Relaxed surfaces of BeSiFe6 (P-6m2)

Miller indices refer to the conventional cell with roughly a = 5.0 Å, c = 4.0 Å. A slab's termination, or an adsorbate's site, needn't be the most stable one. Unless it was free, the lattice is the bulk crystal's, which may come from another functional.

A (10-10) slab (3 Be, 18 Fe and 3 Si atoms, net moment 45.2 μB), relaxed in r2SCAN with the first 8 atoms held:
24
Lattice="4.096 0 0 0 5.0055 0 0 0 25.6998" pbc="T T F"
Si 2.048 0 11.405
Fe 2.048 2.503 11.412
Fe 0 1.279 12.143
Fe 0 3.727 12.143
Fe 2.048 1.257 13.569
Fe 2.048 3.748 13.569
Be 0 0 14.295
Fe 0 2.503 14.263
Si 2.048 2.503 7.099
Fe 2.048 0 7.224
Fe 0 1.287 7.744
Fe 0 3.719 7.744
Fe 2.048 1.265 9.278
Fe 2.048 3.741 9.278
Fe 0 0 9.863
Be 0 2.503 9.951
Fe 2.048 0 15.679
Si 2.048 2.503 15.763
Fe 0 1.212 16.57
Fe 0 3.794 16.57
Fe 2.048 1.251 17.966
Fe 2.048 3.755 17.966
Be 0 2.503 18.589
Fe 0 0 18.766

A (0001) slab (3 Be, 18 Fe and 3 Si atoms, net moment 44.6 μB), relaxed in r2SCAN with the first 8 atoms held:
24
Lattice="5.0055 0 0 -2.5028 4.3349 0 0 0 24.3801" pbc="T T F"
Fe 0 1.438 11.166
Si 2.503 1.445 11.166
Fe -1.257 3.616 11.166
Fe 1.257 3.616 11.166
Fe 1.224 0.707 13.214
Fe 3.781 0.707 13.214
Be 0 2.89 13.214
Fe 2.503 2.921 13.214
Si 2.503 1.445 6.945
Fe 0 1.475 7.091
Fe -1.225 3.597 7.091
Fe 1.225 3.597 7.091
Fe 1.218 0.703 9.106
Fe 3.787 0.703 9.106
Be 0 2.89 9.116
Fe 2.503 2.928 9.106
Si 2.503 1.445 15.241
Fe 0 1.423 15.272
Fe -1.271 3.624 15.272
Fe 1.271 3.624 15.272
Fe 1.27 0.733 17.312
Fe 3.735 0.733 17.312
Be 0 2.89 17.281
Fe 2.503 2.868 17.312

A (20-21) slab (6 Be, 36 Fe and 6 Si atoms, net moment 91.1 μB), relaxed in r2SCAN with the first 16 atoms held:
48
Lattice="5.0055 0 0 2.5028 9.2683 0 0 0 24.0719" pbc="T T F"
Fe 1.224 3.951 10.943
Fe 3.781 3.951 10.943
Fe 2.503 8.607 10.902
Be 5.006 8.592 10.929
Fe 1.246 1.474 11.246
Fe 3.76 1.474 11.246
Si 2.503 6.106 11.249
Fe 5.006 6.103 11.255
Be 2.503 2.945 12.845
Fe 5.006 2.959 12.817
Fe 3.781 7.571 12.859
Fe 6.23 7.571 12.859
Fe 2.503 0.455 13.17
Si 5.006 0.459 13.164
Fe 3.76 5.094 13.162
Fe 6.251 5.094 13.162
Fe 2.244 1.358 7.19
Be 4.765 1.523 7.22
Fe 5.863 6.037 7.194
Fe 3.359 6.116 7.172
Si 4.797 8.198 7.22
Fe 2.281 8.394 7.258
Fe 1.159 3.608 7.403
Fe 3.702 3.63 7.462
Fe 0.969 0.316 9.004
Fe 3.476 0.328 9.006
Fe 2.373 5.007 9.019
Be 4.911 5.005 9.043
Fe 6.368 7.196 9.24
Si 2.457 2.513 9.333
Fe 4.98 2.547 9.292
Fe 3.875 7.174 9.28
Fe 3.894 1.863 14.849
Be 2.439 6.544 14.772
Fe 4.974 6.542 14.757
Fe 1.407 1.849 14.875
Si 4.92 4.045 15.071
Fe 2.396 4.058 15.05
Fe 3.526 8.689 15.129
Fe 6.035 8.736 15.093
Fe 3.652 5.463 16.616
Be 4.869 0.859 16.695
Fe 6.18 5.448 16.701
Fe 2.336 0.694 16.854
Fe 3.403 2.941 16.931
Fe 2.307 7.693 16.921
Fe 0.922 2.938 16.967
Si 4.829 7.526 17.05

A (30-31) slab (8 Be, 48 Fe and 8 Si atoms, net moment 120.9 μB), relaxed in r2SCAN with the first 24 atoms held:
64
Lattice="5.0055 0 0 2.5028 13.0303 0 0 0 24.36" pbc="T T F"
Fe 2.503 12.56 10.447
Fe 1.246 1.692 10.474
Fe 3.76 1.692 10.474
Be 5.006 12.55 10.477
Fe 3.781 7.961 11.173
Fe 6.23 7.961 11.173
Si 2.503 10.137 11.158
Fe 5.006 10.135 11.164
Be 2.503 3.382 11.839
Fe 5.006 3.392 11.81
Fe 1.246 5.555 11.836
Fe 3.76 5.555 11.836
Fe 2.503 0.968 12.527
Si 5.006 0.97 12.521
Fe 3.781 11.823 12.536
Fe 6.23 11.823 12.536
Be 2.503 7.245 13.202
Fe 5.006 7.255 13.172
Fe 3.76 9.418 13.199
Fe 6.251 9.418 13.199
Fe 1.279 2.656 13.898
Fe 3.727 2.656 13.898
Fe 2.503 4.83 13.89
Si 5.006 4.833 13.883
Fe 6.495 9.412 7.136
Si 5.076 11.629 7.091
Fe 4.036 9.426 7.195
Fe 2.572 11.635 7.185
Fe 3.762 7.037 7.739
Fe 2.52 4.798 7.838
Fe 6.217 7.051 7.799
Be 5.017 4.975 7.868
Fe 5.022 2.608 8.334
Fe 1.298 0.334 8.441
Fe 3.803 0.333 8.432
Si 2.52 2.431 8.386
Fe 2.603 8.701 9.11
Be 5.077 8.689 9.148
Fe 3.742 10.89 9.124
Fe 6.25 10.86 9.111
Fe 1.238 4.105 9.802
Fe 3.779 4.098 9.802
Si 2.497 6.281 9.807
Fe 4.986 6.301 9.809
Fe 5.001 11.083 14.542
Fe 1.115 0.224 14.59
Fe 3.631 0.256 14.565
Be 2.466 11.089 14.566
Si 4.915 8.645 15.237
Fe 2.39 8.651 15.199
Fe 1.385 6.422 15.361
Fe 3.864 6.424 15.352
Be 4.887 1.926 15.849
Fe 3.475 4.042 15.949
Fe 2.354 1.78 16.004
Fe 0.976 4.028 15.983
Fe 3.684 10.299 16.532
Fe 7.39 12.563 16.521
Fe 6.208 10.276 16.621
Si 4.901 12.41 16.649
Fe 3.391 7.852 17.211
Be 4.869 5.705 17.253
Fe 5.919 7.817 17.281
Fe 2.308 5.643 17.461
